Relaxed structures from a DFT study of these cases:
- an O vacancy with added H near the interface of amorphous HfO2 on amorphous Al2O3
- an O vacancy near the interface of amorphous HfO2 on amorphous Al2O3

They can include metastable forms and reference structures, such as a clean host or a free molecule. Learned potentials proposed many of the starting structures, and made any amorphous part.

A periodic cell (Al52HHf40O157, charge +3), relaxed in r2SCAN:
250
Lattice="11 0 0 0 11 0 0 0 23.3476" pbc="T T T"
Al 3.34 7.155 0.021
O 0.777 4.49 0.133
Hf 0.094 6.528 0.231
Hf 1.226 9.459 0.314
Hf 4.716 2.265 0.432
O 9.692 3.086 0.504
O 3.795 5.446 0.539
O 2.465 0.127 0.578
O 7.13 7.236 0.639
Hf 8.195 1.84 0.793
Hf 4.528 9.995 1.011
O 10.103 8.218 1.138
Hf 8.103 8.918 1.056
O 1.814 7.592 1.182
O 4.433 7.83 1.352
O 8.611 10.974 1.463
O 7.528 4.963 1.56
O 0.972 1.885 1.658
Hf 5.435 5.793 1.775
O 6.348 9.796 1.769
O 5.109 3.734 1.933
O 4.452 1.109 2.018
O 10.238 5.635 2.017
Hf 0.07 3.715 2.095
O 0.961 9.813 2.356
Hf 2.332 0.666 2.738
O 7.115 1.779 2.653
O 1.739 4.357 2.848
O 3.531 9.905 2.823
Hf 2.963 7.97 3.07
Hf 10.741 8.264 3.115
O 8.477 9.022 3.138
Hf 8.488 5.271 3.293
Hf 7.413 10.876 3.293
O 4.024 6.301 3.375
O 9.568 3.481 3.528
O 6.65 6.472 3.454
Hf 5.264 2.587 3.634
O 1.279 7.096 3.611
O 3.428 1.811 4.087
O 9.463 6.966 4.164
O 7.101 4.017 4.329
O 1.202 0.827 4.402
Hf 2.562 5.106 4.409
O 8.923 0.532 4.494
O 4.484 4.198 4.517
Hf 7.476 7.978 4.689
O 6.335 9.781 4.673
O 10.816 9.11 4.938
Hf 8.38 2.505 5.012
O 6.41 1.633 5.209
O 3.143 8.248 5.261
Hf 10.723 0.068 5.446
Hf 5.761 5.585 5.377
O 1.799 3.531 5.457
O 7.795 6.113 5.705
O 5.737 7.599 5.781
O 1.298 6.083 5.867
Hf 2.542 1.637 6.005
Hf 4.689 9.356 6.002
O 4.104 0.274 6.098
O 10.251 2.033 6.129
Hf 10.37 7.236 6.113
O 10.064 5.164 6.235
O 8.578 8.687 6.186
O 3.877 5.668 6.494
O 1.367 0.04 6.82
O 4.199 2.789 6.752
O 8.168 3.203 6.891
Hf 0.742 4.259 6.985
Hf 2.596 7.199 7.077
Hf 5.602 1.345 7.177
O 6.26 5.035 7.305
O 0.81 8.217 7.307
O 9.864 10.663 7.421
Hf 8.338 5.136 7.459
O 7.667 0.87 7.612
Hf 7.898 9.879 7.607
O 5.853 10.15 7.62
O 1.66 2.525 7.809
O 9.412 7.004 7.898
O 3.672 8.772 7.861
Hf 9.431 1.797 8.023
Hf 4.56 4.304 8.06
O 1.802 5.484 8.285
O 10.225 3.794 8.367
Hf 0.617 9.98 8.362
O 3.982 0.991 8.749
O 5.884 2.799 8.722
O 10.989 0.885 9.376
O 4.254 5.924 9.435
O 8.377 9.332 9.414
Hf 4.284 10.098 9.442
Hf 2.088 1.736 9.648
O 8.38 5.396 9.57
O 3.467 3.466 9.682
O 2.099 10.459 9.682
Hf 9.416 7.404 9.88
O 0.029 8.667 9.914
O 8.89 2.261 9.956
O 5.753 8.607 10.019
Hf 2.381 5.282 10.204
Hf 9.758 4.096 10.27
O 5.862 0.177 10.409
O 2.302 7.298 10.425
Hf 5.163 2.189 10.508
O 1.031 3.737 10.463
O 10.529 6.012 10.93
Hf 4.453 7.358 10.87
Hf 7.195 9.755 11.08
O 3.488 1.376 11.223
O 3.627 9.219 11.244
Hf 10.124 0.989 11.314
Hf 1.507 9.018 11.4
O 8.314 7.865 11.479
O 1.127 1.509 11.711
O 5.336 3.811 11.656
O 8.245 0.336 11.825
O 10.116 3.036 12.033
O 5.912 6.63 12.148
O 10.903 10.187 12.059
Al 0.9 3.288 12.216
O 3.42 5.801 12.161
H 6.261 2.964 12.521
Al 10.691 6.222 12.683
Al 2.657 1.208 12.78
O 6.459 2.008 12.789
Al 5.146 5.149 12.762
Al 7.395 7.298 12.905
O 0.962 7.51 12.856
O 6.823 9.113 12.975
O 0.836 4.917 13.051
O 2.066 10.395 13.215
O 8.967 5.996 13.305
Al 8.094 1.308 13.401
O 2.26 2.948 13.365
Al 2.438 6.625 13.519
O 9.87 0.876 13.612
O 4.172 0.621 13.667
Al 0.291 10.691 13.839
O 6.582 4.524 13.894
O 3.485 8.068 13.928
Al 8.301 4.546 14.199
Al 3.548 9.949 14.247
Al 5.572 1.441 14.256
O 8.625 2.829 14.294
O 4.546 5.644 14.449
O 7.002 0.409 14.567
Al 1.607 4.089 14.7
O 6.792 7.284 14.712
Al 6.809 9.633 14.666
O 0.901 1.194 14.871
Al 10.262 2.153 14.915
Al 4.864 7.437 14.955
O 2.066 5.824 15.083
O 5.127 9.394 15.22
O 10.765 9.661 15.177
O 10.863 3.861 15.276
Al 5.513 4.452 15.317
O 5.272 2.671 15.522
O 8.193 9.166 15.666
O 3.082 10.756 15.786
O 8.427 5.213 15.862
Al 8.197 7.332 15.944
O 2.427 3.161 16.002
Al 2.211 1.305 16.052
O 9.998 7.075 16.104
O 9.661 1.22 16.296
Al 10.296 5.205 16.441
Al 9.312 10.408 16.376
Al 0.08 8.459 16.458
O 4.287 7.192 16.617
Al 2.374 6.261 16.824
O 5.909 4.869 16.985
Al 4.308 10.249 17.039
O 1.647 7.921 17.126
Al 5.575 2.275 17.299
O 0.777 5.513 17.341
O 7.293 2.835 17.433
Al 7.693 4.675 17.437
O 5.397 0.585 17.488
O 7.362 7.104 17.501
Al 8.588 1.659 17.6
O 10.372 9.67 17.613
O 8.055 10.99 17.633
O 2.57 1.508 17.748
Al 2.585 3.345 17.795
Al 5.595 7.52 17.783
O 9.614 4.396 17.939
O 3.231 5.117 17.924
O 5.503 9.23 17.944
O 2.951 10.041 18.223
O 4.455 3.102 18.465
Al 4.926 4.918 18.529
Al 6.775 10.298 18.618
Al 2.106 8.628 18.697
O 1.186 3.501 18.919
Al 0.22 5.02 19.017
O 9.209 2.058 19.17
O 7.667 5.132 19.16
O 5.324 6.547 19.191
Al 10.7 10.353 19.225
Al 2.696 0.482 19.275
Al 8.01 7.008 19.302
O 0.863 0.619 19.521
O 9.727 6.94 19.511
O 7.588 8.887 19.46
Al 8.864 3.839 19.637
O 0.693 8.982 19.689
O 3.082 7.901 19.942
O 1.136 6.251 19.959
O 6.713 0.435 20.092
Al 0.99 2.281 20.189
O 2.746 1.972 20.308
O 5.372 4.416 20.309
Al 3.979 3.179 20.435
O 9.466 10.758 20.39
Al 8.29 1.258 20.533
O 10.329 4.238 20.544
Al 0.02 7.552 20.464
O 3.803 10.636 20.54
Al 2.711 6.299 20.785
O 7.873 3.029 20.887
Al 5.751 6.097 21.001
O 7.28 7.015 21.031
O 2.996 4.52 21.133
Al 4.003 8.881 21.141
Al 7.263 8.768 21.182
Al 5.308 0.292 21.269
O 5.084 2.229 21.455
O 5.678 9.383 21.556
Al 6.409 3.484 21.654
O 4.346 6.965 21.73
O 0.488 2.389 21.905
Al 9.589 10.623 22.133
O 0.128 8.087 22.179
O 8.52 1.004 22.315
Al 10.418 3.859 22.335
O 6.415 5.1 22.431
O 1.968 6.335 22.439
O 8.427 9.303 22.424
O 9.488 5.548 22.709
O 3.141 8.964 22.782
Al 2.536 4.547 22.913
O 0.135 10.947 22.881
O 5.192 0.372 23.053
O 2.843 2.776 23.241
Al 1.367 1.516 23.268
O 6.647 2.716 23.308
Al 7.822 5.741 23.298

A periodic cell (Al52HHf40O157, charge +3), relaxed in r2SCAN:
250
Lattice="11 0 0 0 11 0 0 0 23.3476" pbc="T T T"
Al 3.337 7.146 0.01
O 0.77 4.481 0.127
Hf 0.088 6.519 0.223
Hf 1.22 9.451 0.309
Hf 4.707 2.262 0.437
O 9.685 3.076 0.499
O 3.793 5.433 0.528
O 2.46 0.119 0.576
O 7.129 7.224 0.644
Hf 8.185 1.834 0.792
Hf 8.098 8.909 1.048
Hf 4.526 9.988 1.005
O 10.1 8.213 1.128
O 1.81 7.579 1.171
O 4.428 7.824 1.341
O 8.61 10.969 1.464
O 7.519 4.945 1.558
O 0.967 1.872 1.658
Hf 5.419 5.782 1.783
O 6.347 9.791 1.762
O 5.101 3.726 1.948
O 4.446 1.102 2.019
O 10.229 5.621 2.011
Hf 0.06 3.701 2.086
O 0.964 9.795 2.354
Hf 2.341 0.662 2.736
O 7.11 1.768 2.658
O 1.734 4.335 2.841
O 3.531 9.896 2.818
Hf 2.943 7.963 3.05
Hf 10.725 8.258 3.108
O 8.475 9.003 3.13
Hf 8.481 5.249 3.284
O 3.994 6.286 3.342
Hf 7.421 10.865 3.289
O 9.563 3.462 3.519
O 6.643 6.443 3.47
O 1.26 7.089 3.601
Hf 5.276 2.584 3.654
O 3.436 1.818 4.09
O 9.45 6.946 4.16
O 7.108 4 4.345
O 1.225 0.811 4.408
Hf 2.567 5.082 4.388
O 8.932 0.513 4.492
O 4.496 4.206 4.534
Hf 7.476 7.952 4.683
O 6.34 9.756 4.657
O 10.812 9.1 4.931
Hf 8.385 2.486 5.02
O 6.425 1.616 5.228
O 3.152 8.239 5.238
Hf 10.737 0.056 5.446
Hf 5.778 5.561 5.438
O 1.822 3.518 5.465
O 7.801 6.101 5.738
O 1.319 6.068 5.846
O 5.74 7.58 5.786
Hf 2.565 1.62 6.012
Hf 4.703 9.352 5.973
O 4.133 0.266 6.072
O 10.258 2.013 6.126
Hf 10.373 7.227 6.104
O 10.086 5.15 6.225
O 8.584 8.664 6.179
O 3.906 5.654 6.563
O 1.385 0.032 6.822
O 4.242 2.773 6.771
O 8.181 3.181 6.9
Hf 0.768 4.266 6.989
Hf 2.599 7.203 7.036
Hf 5.619 1.318 7.223
O 0.816 8.217 7.29
O 6.288 4.986 7.353
O 9.879 10.642 7.413
Hf 8.37 5.114 7.472
O 7.681 0.851 7.64
Hf 7.915 9.859 7.597
O 5.866 10.123 7.6
O 1.678 2.528 7.806
O 3.678 8.76 7.841
O 9.444 6.984 7.896
Hf 9.452 1.784 8.024
Hf 4.579 4.249 8.103
O 1.796 5.533 8.291
O 10.239 3.792 8.359
Hf 0.635 9.978 8.369
O 3.933 0.915 8.676
O 5.872 2.73 8.844
O 0.005 0.874 9.358
O 8.397 9.284 9.393
Hf 4.285 10.059 9.404
Hf 2.191 1.754 9.622
O 8.407 5.392 9.578
O 4.338 5.86 9.559
O 3.402 3.518 9.67
O 2.117 10.436 9.708
O 8.901 2.269 9.949
Hf 9.442 7.389 9.874
O 0.052 8.66 9.918
O 5.764 8.572 10.016
Hf 2.365 5.305 10.198
O 5.91 0.111 10.337
Hf 9.792 4.089 10.272
O 2.356 7.329 10.431
O 1.01 3.784 10.461
Hf 5.442 2.071 10.742
H 5.156 4.661 10.687
O 10.55 6.016 10.941
Hf 4.457 7.39 10.934
Hf 7.237 9.702 11.065
O 3.633 1.473 11.243
Hf 10.165 0.984 11.293
O 3.663 9.26 11.268
O 5.435 4.103 11.44
Hf 1.532 9.038 11.407
O 8.332 7.851 11.478
O 1.216 1.515 11.642
O 8.268 0.324 11.739
O 10.16 2.996 12.02
O 10.925 10.197 12.053
Al 0.933 3.285 12.199
O 3.433 5.8 12.205
O 5.917 6.695 12.215
O 6.388 1.978 12.607
Al 10.698 6.218 12.694
Al 2.697 1.22 12.754
Al 5.178 5.216 12.839
Al 7.433 7.322 12.939
O 0.973 7.505 12.858
O 6.886 9.137 12.991
O 0.825 4.899 13.058
O 2.075 10.414 13.206
Al 8.041 1.343 13.283
O 8.957 6 13.303
O 2.277 2.947 13.359
Al 2.449 6.64 13.541
O 9.841 0.874 13.573
O 4.173 0.638 13.677
Al 0.282 10.707 13.837
O 6.531 4.506 13.888
O 3.494 8.087 13.93
Al 5.588 1.524 14.143
O 8.595 2.841 14.211
Al 8.258 4.551 14.181
Al 3.554 9.972 14.246
O 7 0.482 14.528
O 4.539 5.679 14.495
Al 1.582 4.089 14.694
O 6.8 7.269 14.725
Al 6.812 9.72 14.658
O 0.872 1.203 14.857
Al 10.216 2.157 14.87
Al 4.878 7.475 14.973
O 2.05 5.825 15.084
O 5.14 9.417 15.209
O 10.752 9.666 15.166
O 10.835 3.856 15.265
Al 5.49 4.46 15.34
O 5.26 2.681 15.496
O 8.171 9.199 15.666
O 3.066 10.755 15.785
O 8.405 5.189 15.853
Al 2.19 1.307 16.037
O 2.406 3.164 15.994
Al 8.175 7.367 15.955
O 9.969 7.083 16.1
O 9.629 1.24 16.269
Al 10.267 5.198 16.429
Al 9.302 10.431 16.367
Al 0.06 8.466 16.451
O 4.277 7.227 16.626
Al 2.346 6.263 16.823
O 5.896 4.881 16.995
Al 4.296 10.259 17.041
O 1.625 7.922 17.121
Al 5.558 2.273 17.274
O 0.749 5.514 17.329
O 7.272 2.841 17.423
Al 7.68 4.676 17.437
O 5.386 0.589 17.5
O 7.349 7.114 17.508
O 8.047 0.002 17.634
Al 8.572 1.673 17.59
O 10.361 9.685 17.602
O 2.554 1.506 17.736
Al 2.572 3.343 17.786
Al 5.581 7.531 17.796
O 9.596 4.395 17.937
O 3.214 5.122 17.913
O 5.494 9.24 17.949
O 2.938 10.042 18.221
O 4.439 3.105 18.448
Al 4.908 4.92 18.527
Al 6.766 10.309 18.616
Al 2.093 8.629 18.691
O 1.174 3.504 18.911
Al 0.205 5.021 19.008
O 9.191 2.063 19.163
O 7.655 5.135 19.162
O 5.306 6.547 19.194
Al 10.687 10.358 19.219
Al 2.683 0.483 19.267
Al 8.002 7.011 19.303
O 0.851 0.622 19.515
O 9.719 6.936 19.506
O 7.581 8.894 19.458
Al 8.852 3.841 19.637
O 0.677 8.984 19.68
O 1.128 6.25 19.947
O 3.067 7.903 19.939
O 6.704 0.436 20.096
Al 0.98 2.284 20.182
O 2.736 1.973 20.297
O 5.364 4.411 20.302
Al 3.972 3.176 20.426
O 9.457 10.763 20.387
Al 8.281 1.259 20.531
O 10.322 4.233 20.54
Al 0.013 7.551 20.456
O 3.791 10.637 20.538
Al 2.701 6.296 20.777
O 7.868 3.03 20.893
Al 5.744 6.093 20.996
O 7.268 7.02 21.027
O 2.986 4.515 21.123
Al 3.991 8.882 21.136
Al 7.251 8.772 21.177
Al 5.296 0.294 21.268
O 5.073 2.228 21.453
O 5.665 9.383 21.558
Al 6.399 3.48 21.653
O 4.336 6.96 21.723
O 0.48 2.382 21.901
Al 9.582 10.622 22.129
O 0.123 8.079 22.172
O 8.51 1 22.316
Al 10.409 3.851 22.329
O 6.41 5.096 22.424
O 1.96 6.325 22.432
O 8.419 9.301 22.419
O 9.479 5.539 22.706
O 3.132 8.958 22.777
Al 2.529 4.539 22.903
O 0.129 10.94 22.878
O 5.184 0.373 23.053
O 2.834 2.769 23.238
Al 1.36 1.506 23.265
O 6.636 2.714 23.31
Al 7.813 5.729 23.299

A periodic cell (Al52HHf40O157, charge +2, net moment 1 μB), relaxed in r2SCAN:
250
Lattice="11 0 0 0 11 0 0 0 23.3476" pbc="T T T"
O 0.77 4.486 0.116
Hf 0.075 6.53 0.186
Hf 4.704 2.239 0.437
Hf 1.333 9.415 0.375
O 9.7 3.061 0.505
O 3.796 5.424 0.497
O 7.148 7.217 0.635
O 2.512 0.133 0.662
Hf 8.201 1.828 0.812
O 1.787 7.47 1.124
O 10.114 8.225 1.141
Hf 8.08 8.908 1.061
Hf 4.44 9.976 1.067
O 4.43 7.815 1.303
O 8.62 10.972 1.493
O 7.49 4.93 1.567
O 0.978 1.87 1.692
Hf 5.354 5.801 1.829
O 6.339 9.793 1.769
O 5.087 3.738 1.935
O 10.198 5.621 2.009
O 4.479 1.15 2.067
Hf 0.06 3.706 2.083
O 1.084 9.676 2.451
O 7.138 1.794 2.696
Hf 2.4 0.68 2.804
O 1.728 4.351 2.83
Hf 2.855 8.08 2.902
Hf 10.703 8.211 3.124
O 8.455 8.992 3.143
O 3.658 9.975 3.057
Hf 8.462 5.245 3.269
O 3.928 6.358 3.302
Hf 7.395 10.864 3.282
O 9.551 3.459 3.513
O 6.626 6.445 3.493
O 1.244 7.052 3.586
Hf 5.271 2.641 3.658
O 3.428 1.893 4.116
O 9.414 6.932 4.187
Hf 2.514 5.203 4.345
O 1.219 0.833 4.428
O 7.096 4.018 4.364
O 8.908 0.511 4.514
O 4.479 4.287 4.507
Hf 7.444 7.957 4.698
O 6.349 9.778 4.686
O 10.78 9.098 4.941
Hf 8.363 2.492 5.009
O 6.393 1.644 5.247
O 3.077 8.244 5.276
Hf 10.72 0.061 5.446
O 1.811 3.58 5.45
Hf 5.734 5.588 5.489
O 7.742 6.142 5.81
O 5.674 7.61 5.767
O 1.25 6.105 5.854
Hf 4.633 9.395 5.892
Hf 2.54 1.687 6.022
O 4.099 0.32 6.067
O 10.236 2.035 6.131
Hf 10.348 7.23 6.112
O 10.018 5.135 6.195
O 8.557 8.659 6.206
O 3.861 5.671 6.606
O 1.357 0.075 6.837
O 4.227 2.829 6.809
O 8.132 3.177 6.904
Hf 0.703 4.279 6.946
Hf 2.575 7.247 7.022
Hf 5.581 1.345 7.217
O 0.774 8.25 7.306
O 6.253 5.003 7.414
O 9.838 10.664 7.412
Hf 8.339 5.112 7.489
Hf 7.859 9.871 7.587
O 5.815 10.137 7.566
O 7.63 0.864 7.683
O 1.658 2.572 7.807
O 3.637 8.805 7.832
O 9.451 6.948 7.91
Hf 9.406 1.793 8.02
Hf 4.552 4.292 8.178
O 1.628 5.579 8.276
O 10.182 3.797 8.356
Hf 0.608 10.001 8.362
O 3.893 0.917 8.646
O 5.818 2.748 8.929
O 10.986 0.899 9.357
O 8.363 9.249 9.364
Hf 4.262 10.058 9.377
O 4.155 5.955 9.469
Hf 2.182 1.773 9.605
O 8.393 5.399 9.615
O 3.291 3.615 9.724
O 2.094 10.444 9.714
Hf 9.449 7.395 9.865
O 0.01 8.71 9.932
O 8.859 2.264 9.964
O 5.75 8.55 10.002
Hf 2.179 5.399 10.144
O 5.925 0.069 10.315
Hf 9.762 4.074 10.278
O 2.277 7.392 10.435
O 0.928 3.785 10.454
Hf 5.537 1.991 10.791
O 10.61 6.027 10.91
Hf 4.419 7.362 10.893
H 4.242 3.998 11.074
Hf 7.231 9.654 11.054
O 3.67 1.453 11.19
Hf 10.169 0.974 11.287
O 3.664 9.255 11.256
Hf 1.533 9.081 11.396
O 8.34 7.833 11.482
O 1.24 1.523 11.616
O 8.293 0.268 11.744
O 5.027 3.892 11.657
O 10.142 2.963 12.032
O 5.918 6.63 12.149
O 10.938 10.215 12.079
Al 0.919 3.279 12.188
O 3.393 5.886 12.215
O 6.5 1.971 12.618
Al 2.738 1.233 12.713
Al 10.702 6.223 12.678
Al 5.111 5.219 12.836
Al 7.408 7.278 12.914
O 0.95 7.526 12.877
O 0.807 4.889 13.049
O 6.851 9.099 12.977
O 2.106 10.447 13.203
Al 8.096 1.31 13.302
O 2.276 2.943 13.341
O 8.961 5.971 13.272
Al 2.431 6.698 13.55
O 4.232 0.647 13.626
O 9.864 0.868 13.595
O 6.541 4.516 13.846
Al 0.311 10.716 13.852
O 3.494 8.116 13.963
Al 5.641 1.525 14.135
O 8.606 2.826 14.246
Al 8.265 4.533 14.164
Al 3.588 9.995 14.233
O 7.03 0.452 14.527
O 4.552 5.684 14.507
Al 6.832 9.69 14.646
Al 1.596 4.093 14.675
O 6.805 7.258 14.712
O 0.884 1.206 14.876
Al 10.234 2.152 14.892
Al 4.881 7.479 14.985
O 2.056 5.831 15.071
O 5.165 9.419 15.223
O 10.779 9.664 15.173
O 10.855 3.849 15.261
Al 5.525 4.461 15.318
O 5.3 2.68 15.476
O 8.197 9.178 15.651
O 8.413 5.186 15.836
O 3.119 10.794 15.761
Al 8.19 7.344 15.94
Al 2.218 1.321 16.028
O 2.433 3.175 15.98
O 9.985 7.067 16.084
O 9.647 1.225 16.283
Al 10.28 5.183 16.417
Al 0.071 8.452 16.448
Al 9.318 10.415 16.371
O 4.3 7.232 16.638
Al 2.349 6.248 16.818
O 5.923 4.864 16.981
Al 4.336 10.257 17.026
O 1.639 7.909 17.103
Al 5.578 2.272 17.261
O 0.76 5.495 17.316
O 7.294 2.823 17.424
Al 7.705 4.652 17.43
O 5.404 0.592 17.487
O 7.371 7.107 17.5
Al 8.589 1.653 17.603
O 10.371 9.665 17.607
O 8.063 10.983 17.633
O 2.564 1.509 17.725
Al 2.584 3.342 17.782
Al 5.607 7.53 17.801
O 9.605 4.363 17.913
O 3.232 5.119 17.905
O 5.526 9.241 17.965
O 2.955 10.037 18.181
O 4.453 3.098 18.426
Al 4.929 4.907 18.513
Al 6.809 10.287 18.643
Al 2.125 8.618 18.666
O 1.184 3.493 18.906
Al 0.21 5.014 19
Al 2.709 0.474 19.248
O 9.214 2.038 19.174
O 7.681 5.115 19.154
O 5.344 6.525 19.182
Al 10.718 10.339 19.225
Al 8.038 6.992 19.293
O 0.878 0.609 19.505
O 9.763 6.886 19.453
O 7.648 8.878 19.457
Al 8.869 3.818 19.64
O 0.712 8.962 19.663
O 1.166 6.24 19.902
O 3.116 7.88 19.887
O 6.748 0.419 20.112
Al 1.006 2.272 20.186
O 2.761 1.961 20.281
O 5.391 4.385 20.281
Al 4.001 3.157 20.417
Al 0.039 7.523 20.426
O 9.512 10.742 20.418
O 10.338 4.231 20.531
O 3.82 10.624 20.497
Al 8.328 1.231 20.562
Al 2.734 6.276 20.739
O 7.901 3.005 20.908
Al 5.78 6.068 20.982
O 7.301 7.006 21.008
O 3.009 4.493 21.1
Al 4.022 8.864 21.097
Al 7.295 8.758 21.178
Al 5.311 0.265 21.275
O 5.099 2.203 21.439
O 5.697 9.368 21.496
Al 6.421 3.45 21.653
O 4.364 6.934 21.688
O 0.491 2.372 21.902
O 0.069 8.035 22.132
Al 9.655 10.595 22.168
O 8.576 0.983 22.342
Al 10.411 3.842 22.329
O 6.438 5.069 22.395
O 1.971 6.311 22.375
O 8.436 9.307 22.435
O 9.46 5.495 22.705
O 3.133 8.93 22.695
Al 2.527 4.531 22.88
O 0.209 10.93 22.922
O 5.125 0.336 23.055
O 2.835 2.759 23.231
Al 1.356 1.486 23.299
O 6.64 2.676 23.312
Al 7.806 5.702 23.318
Al 3.35 7.128 23.307
